Relaxed crystal structures

CsLi2Cl3 (I4/mmm), relaxed in PBE:
{"group": "I4/mmm", "cell": {"a": 4.922, "c": 12.402}, "sites": [["Cs", "2a", 0, 0, 0], ["Li", "4e", 0, 0, 0.3074], ["Cl", "2b", 0, 0, 0.5], ["Cl", "4d", 0, 0.5, 0.25]]}

CsLi4Cl5 (Cmmm), relaxed in PBE:
{"group": "Cmmm", "cell": {"a": 5.347, "b": 19.581, "c": 4.416}, "sites": [["Cs", "2a", 0, 0, 0], ["Cl", "2c", 0.5, 0, 0.5], ["Li", "4i", 0, 0.1966, 0], ["Li", "4j", 0, 0.3733, 0.5], ["Cl", "4i", 0, 0.3185, 0], ["Cl", "4j", 0, 0.1423, 0.5]]}

CsLi4Cl5 (Cmcm), relaxed in PBE:
{"group": "Cmcm", "cell": {"a": 4.421, "b": 40.64, "c": 5.305}, "sites": [["Li", "4c", 0, 0.057, 0.25], ["Li", "4c", 0.5, 0.0284, 0.75], ["Cl", "4c", 0, 0.0536, 0.75], ["Cl", "4c", 0.5, 0.0309, 0.25], ["Cl", "4c", 0, 0.117, 0.25], ["Cl", "4c", 0.5, 0.1383, 0.75], ["Li", "4c", 0, 0.1118, 0.75], ["Li", "4c", 0.5, 0.1446, 0.25], ["Cs", "4c", 0, 0.2066, 0.75], ["Cl", "4c", 0.5, 0.2052, 0.25]]}

LiCl (P63/mmc), relaxed in PBE:
{"group": "P6_3/mmc", "cell": {"a": 4.189, "c": 5.288}, "sites": [["Li", "2c", "1/3", "2/3", 0.25], ["Cl", "2d", "1/3", "2/3", 0.75]]}

CsLi4Cl5 (P4/nmm), relaxed in PBE:
{"group": "P4/nmm", "origin": 2, "cell": {"a": 4.96, "c": 18.01}, "sites": [["Cl", "2a", 0.75, 0.25, 0], ["Li", "2c", 0.25, 0.25, 0.0416], ["Cl", "2c", 0.25, 0.25, 0.1733], ["Cs", "2c", 0.25, 0.25, 0.8328], ["Li", "2c", 0.25, 0.25, 0.3114], ["Cl", "4f", 0.75, 0.25, 0.3409], ["Li", "2c", 0.25, 0.25, 0.6305], ["Li", "2b", 0.75, 0.25, 0.5], ["Cl", "2c", 0.25, 0.25, 0.5003]]}

CsLi4Cl5 (Pmmn), relaxed in PBE:
{"group": "Pmmn", "origin": 2, "cell": {"a": 5.328, "b": 4.438, "c": 19.533}, "sites": [["Cl", "2b", 0.25, 0.75, 0.9869], ["Li", "2a", 0.25, 0.25, 0.04], ["Cl", "2a", 0.25, 0.25, 0.1633], ["Cs", "2a", 0.25, 0.25, 0.8419], ["Li", "2a", 0.25, 0.25, 0.2904], ["Cl", "2b", 0.25, 0.75, 0.3456], ["Cl", "2b", 0.25, 0.75, 0.6976], ["Li", "2a", 0.25, 0.25, 0.6435], ["Li", "2b", 0.25, 0.75, 0.47], ["Cl", "2a", 0.25, 0.25, 0.5221]]}

CsLi5Te2Cl2 (C222), relaxed in PBE:
{"group": "C222", "cell": {"a": 6.409, "b": 25.846, "c": 6.38}, "sites": [["Li", "2a", 0, 0, 0], ["Li", "2b", 0, 0.5, 0], ["Li", "2c", 0.5, 0, 0.5], ["Li", "2d", 0, 0, 0.5], ["Li", "4g", 0, 0.3795, 0], ["Li", "4h", 0, 0.1208, 0.5], ["Li", "4h", 0, 0.3799, 0.5], ["Te", "8l", 0.247, 0.064, 0.2472], ["Cl", "8l", 0.2814, 0.1751, 0.7207], ["Cs", "4k", 0.25, 0.25, 0.2392]]}

CsLi4Cl5 (P2/m), relaxed in PBE:
{"group": "P2/m", "cell": {"a": 10.468, "b": 3.666, "c": 6.631, "beta": 121.36}, "sites": [["Cs", "1a", 0, 0, 0], ["Li", "1e", 0.5, 0.5, 0], ["Li", "1g", 0.5, 0, 0.5], ["Li", "2m", 0.2115, 0, 0.6337], ["Cl", "2m", 0.346, 0, 0.0384], ["Cl", "1f", 0, 0.5, 0.5], ["Cl", "2n", 0.3248, 0.5, 0.5146]]}

CsLi4Cl5 (Amm2), relaxed in PBE:
{"group": "Amm2", "cell": {"a": 4.095, "b": 19.077, "c": 6.186}, "sites": [["Cs", "2a", 0, 0, 0], ["Li", "4d", 0, 0.2032, 0.0064], ["Li", "4e", 0.5, 0.1238, 0.5143], ["Cl", "2b", 0.5, 0, 0.4689], ["Cl", "4d", 0, 0.1783, 0.3873], ["Cl", "4e", 0.5, 0.1472, 0.8924]]}
